Relaxed structures: I4/mmm TiAl3(001) on R-3c LaAlO3(01-12)

2 cells of TiAl3(001) on 1 of LaAlO3(01-12), with [1-10] along [01-1-1]; the film is strained by −0.9% and −1.1% in the plane and +0.4% along its normal. The learned potential PET-MAD placed the film on the substrate, for up to three pairs of terminations. DFT then relaxed up to 6 Å on each side of the interface, with the rest of the substrate held and the rest of the film rigid, and the same atoms of each slab alone.

The interface (28 Al, 10 La, 30 O and 6 Ti atoms), relaxed in r2SCAN+rVV10:
74
Lattice="5.3394 0 0 0 5.3496 0 0 0 46.08" pbc="T T F"
O 5.307 0.325 7.066
La 5.307 2.429 7.338
O 3.967 3.921 8.849
O 1.272 3.896 8.858
Al 5.299 5.266 8.858
O 1.316 1.389 9.099
O 3.975 1.41 9.102
Al 2.634 2.71 9.183
La 2.624 0.03 10.798
O 5.309 5.194 10.83
La 5.296 2.684 10.923
O 2.642 2.849 10.951
O 3.899 1.262 12.671
O 1.229 1.413 12.671
Al 5.309 0 12.777
Al 2.639 2.675 12.777
O 4.049 3.937 12.884
O 1.38 4.087 12.884
La 2.644 0 14.667
O 5.314 0.15 14.667
O 2.644 2.524 14.667
La 5.314 2.675 14.667
O 1.239 3.937 16.45
O 3.909 4.087 16.45
Al 5.319 0 16.556
Al 2.649 2.675 16.556
O 1.39 1.262 16.663
O 4.06 1.413 16.663
La 2.654 0 18.446
La 5.324 2.675 18.446
O 2.654 2.825 18.446
O 5.324 5.199 18.446
O 3.919 1.262 20.229
O 1.249 1.413 20.229
Al 2.66 2.68 20.311
Al 5.328 5.344 20.342
O 4.07 3.941 20.427
O 1.4 4.093 20.443
O 2.663 2.548 22.169
La 0 2.665 22.175
O 5.324 0.11 22.268
La 2.669 5.335 22.326
Al 2.665 2.654 23.95
O 1.316 3.946 24.053
O 3.998 3.959 24.061
Al 5.334 0.004 24.21
O 1.333 1.386 24.182
O 4.011 1.401 24.183
La 5.335 2.676 25.739
O 5.337 5.261 26.143
Ti 0.002 5.259 27.998
Al 2.672 5.158 28.355
Ti 2.672 2.493 28.552
Al 0.003 2.553 28.747
Al 1.363 1.18 30.607
Al 3.982 1.181 30.608
Al 1.367 3.87 30.615
Al 3.978 3.87 30.615
Al 0.003 5.202 32.704
Ti 2.672 5.196 32.748
Ti 0.003 2.526 32.752
Al 2.673 2.521 32.751
Al 1.338 1.185 34.875
Al 4.008 1.185 34.873
Al 1.338 3.86 34.873
Al 4.007 3.86 34.875
Al 0 2.522 36.974
Ti 2.672 2.522 37.026
Ti 0.002 5.196 37.026
Al 2.67 5.197 36.974
Al 1.336 1.186 39.082
Al 4.005 1.188 39.085
Al 1.335 3.863 39.085
Al 4.005 3.861 39.082

The strained slab of I4/mmm TiAl3(001) alone (18 Al and 6 Ti atoms), relaxed in r2SCAN+rVV10:
24
Lattice="5.3394 0 0 0 5.3496 0 0 0 24" pbc="T T F"
Al 0.004 2.45 6.656
Ti 2.673 2.437 6.743
Ti 0.01 5.125 6.743
Al 2.679 5.113 6.655
Al 1.342 1.106 8.838
Al 4.012 1.107 8.844
Al 1.342 3.781 8.841
Al 4.011 3.782 8.838
Ti 0.007 2.444 11.013
Al 2.676 2.444 10.957
Al 0.007 5.119 10.957
Ti 2.677 5.118 11.013
Al 1.341 1.107 13.133
Al 4.012 1.107 13.131
Al 1.342 3.781 13.131
Al 4.011 3.782 13.133
Al 0.004 2.444 15.231
Al 2.674 5.119 15.231
Ti 2.676 2.443 15.284
Ti 0.006 5.118 15.284
Al 1.34 1.108 17.339
Al 4.009 1.11 17.343
Al 1.339 3.785 17.343
Al 4.009 3.783 17.339

The interface (28 Al, 10 La, 30 O and 6 Ti atoms), relaxed in r2SCAN+rVV10:
74
Lattice="5.3394 0 0 0 5.3496 0 0 0 46.08" pbc="T T F"
O 5.307 0.325 7.043
La 5.307 2.429 7.315
O 1.272 3.896 8.835
O 3.967 3.921 8.826
Al 5.299 5.266 8.835
O 1.316 1.389 9.076
O 3.975 1.41 9.079
Al 2.634 2.71 9.16
La 2.624 0.03 10.775
O 5.309 5.194 10.807
La 5.296 2.684 10.9
O 2.642 2.849 10.928
O 3.899 1.262 12.648
O 1.229 1.413 12.648
Al 5.309 0 12.754
Al 2.639 2.675 12.754
O 4.049 3.937 12.861
O 1.38 4.087 12.861
La 2.644 0 14.644
O 5.314 0.15 14.644
O 2.644 2.524 14.644
La 5.314 2.675 14.644
O 1.239 3.937 16.427
O 3.909 4.087 16.427
Al 5.319 0 16.533
Al 2.649 2.675 16.533
O 1.39 1.262 16.64
O 4.06 1.413 16.64
La 2.654 0 18.423
La 5.324 2.675 18.423
O 2.654 2.825 18.423
O 5.324 5.199 18.423
O 3.919 1.262 20.206
O 1.249 1.413 20.206
Al 2.659 2.679 20.289
Al 5.328 5.345 20.321
O 4.066 3.942 20.407
O 1.398 4.092 20.42
O 2.658 2.546 22.148
La 5.338 2.666 22.149
O 5.325 0.115 22.246
La 2.668 5.337 22.3
Al 2.663 2.656 23.933
O 1.316 3.956 24.025
O 3.997 3.963 24.035
Al 5.331 0.017 24.203
O 1.323 1.398 24.17
O 4.011 1.408 24.157
La 5.333 2.706 25.691
O 5.332 5.236 26.116
Al 5.23 5.325 27.899
Al 2.825 2.268 28.261
Al 2.578 4.92 28.452
Al 0.163 2.567 28.679
Ti 1.378 1.037 30.437
Al 4.046 1.096 30.482
Ti 4.069 3.793 30.456
Al 1.422 3.731 30.642
Al 0.045 2.403 32.625
Al 2.729 2.407 32.618
Al 0.056 5.092 32.61
Al 2.74 5.097 32.619
Ti 4.061 1.075 34.739
Ti 1.392 3.75 34.739
Al 1.389 1.075 34.8
Al 4.059 3.75 34.8
Al 0.053 2.413 36.944
Al 2.725 2.413 36.944
Al 0.056 5.088 36.944
Al 2.722 5.088 36.944
Ti 1.387 1.075 39.004
Ti 4.057 3.75 39.004
Al 4.055 1.074 39.102
Al 1.386 3.749 39.102

The strained slab of I4/mmm TiAl3(001) alone (18 Al and 6 Ti atoms), relaxed in r2SCAN+rVV10:
24
Lattice="5.3394 0 0 0 5.3496 0 0 0 24" pbc="T T F"
Al 0.034 2.397 6.696
Al 2.704 2.397 6.696
Al 0.034 5.072 6.696
Al 2.704 5.072 6.696
Ti 1.368 1.059 8.691
Ti 4.038 3.734 8.691
Al 4.038 1.059 8.806
Al 1.369 3.734 8.806
Al 0.034 2.397 10.858
Al 2.703 2.396 10.858
Al 0.034 5.071 10.858
Al 2.703 5.072 10.858
Al 1.367 1.059 13.036
Ti 4.039 1.059 12.974
Ti 1.369 3.734 12.974
Al 4.037 3.734 13.036
Al 0.03 2.397 15.18
Al 2.703 2.397 15.18
Al 0.033 5.072 15.18
Al 2.7 5.072 15.18
Ti 1.365 1.059 17.24
Ti 4.034 3.734 17.24
Al 4.033 1.058 17.337
Al 1.363 3.733 17.337
